Crystal record: K2Li2TiTe4 (C222)

K2Li2TiTe4 was modelled from K2Li2ZrTe4 (C222; itself a constructed crystal) by replacing Zr by Ti.

Method
We optimised the atoms and lattice with plane-wave r2SCAN in our DFT code, keeping the symmetry. We then ran the hybrid HSE06 (our DFT code) on the result. For comparison we relaxed it with PBEsol (our DFT code) and the machine-learned potential PET-OMat-S+D3(BJ).

Computing times, on virtual CPUs of a shared AMD EPYC server
Method | k-points | One run
r2SCAN (our DFT code) | 4×4×4 | 69 s on 1 CPU
PBEsol (our DFT code) | 4×4×4 | 39 s on 1 CPU
r2SCAN+D3(BJ)-ATM (our DFT code) | 4×4×4 | 34 s on 1 CPU
HLE17 (VASP) | 4×4×4 | not given
DD-RSH-CAM (VASP) | 2×2×2 | not given
HSE06 (our DFT code) | 2×2×2 | 35 s on 1 CPU
PET-OMat-S+D3(BJ) | n/a | 1.3 s on 1 CPU
One run is the wall time to compute the 9-atom cell from scratch, at fixed geometry with those k-points, plus any analysis of its bands, orbitals and charges, which differs between methods. One run of DD-RSH-CAM (VASP) leaves out the run for its permittivity.

Spin-orbit coupling is left out of the properties listed below, though the crystal holds Te.

Structure
The crystal is orthorhombic (C222). Its primitive cell in fractional coordinates:
a, b, c = 7.839, 7.839, 6.483 Å; α, β, γ = 90°, 90°, 130.97°
Li 0 0 0
Li 0.5 0.5 0.5
K 0 0.5 0.2498
K 0.5 0 0.7502
Ti 0.5 0.5 0
Te 0.8377 0.625 0.7682
Te 0.1623 0.375 0.7682
Te 0.625 0.8377 0.2318
Te 0.375 0.1623 0.2318

Properties
Property | r2SCAN | HSE06 | PBEsol | PET-OMat-S+D3(BJ)
Band gap (eV) | 1.31 | 1.83 | 0.93 | n/a
Formation energy (eV/atom) | −1.147 | n/a | −0.933 | −0.949
Volume per atom (Å³) | 33.42 | n/a | 31.69 | 30.64
Mean static permittivity | 11.2 | n/a | n/a | n/a
Bulk modulus (GPa) | n/a | n/a | 15 | 17
Harmonic-mean hole mass (m_e) | 0.64 | n/a | 0.55 | n/a

In r2SCAN the valence edge is mainly Te p; the conduction edge is mainly Ti d. The hybrid DD-RSH-CAM in the program VASP disagrees on the band gap, giving 2.44 eV.

Stability
At 0 K, r2SCAN finds no imaginary vibration at the zone centre, though PBEsol finds a vibration that is very soft or unstable.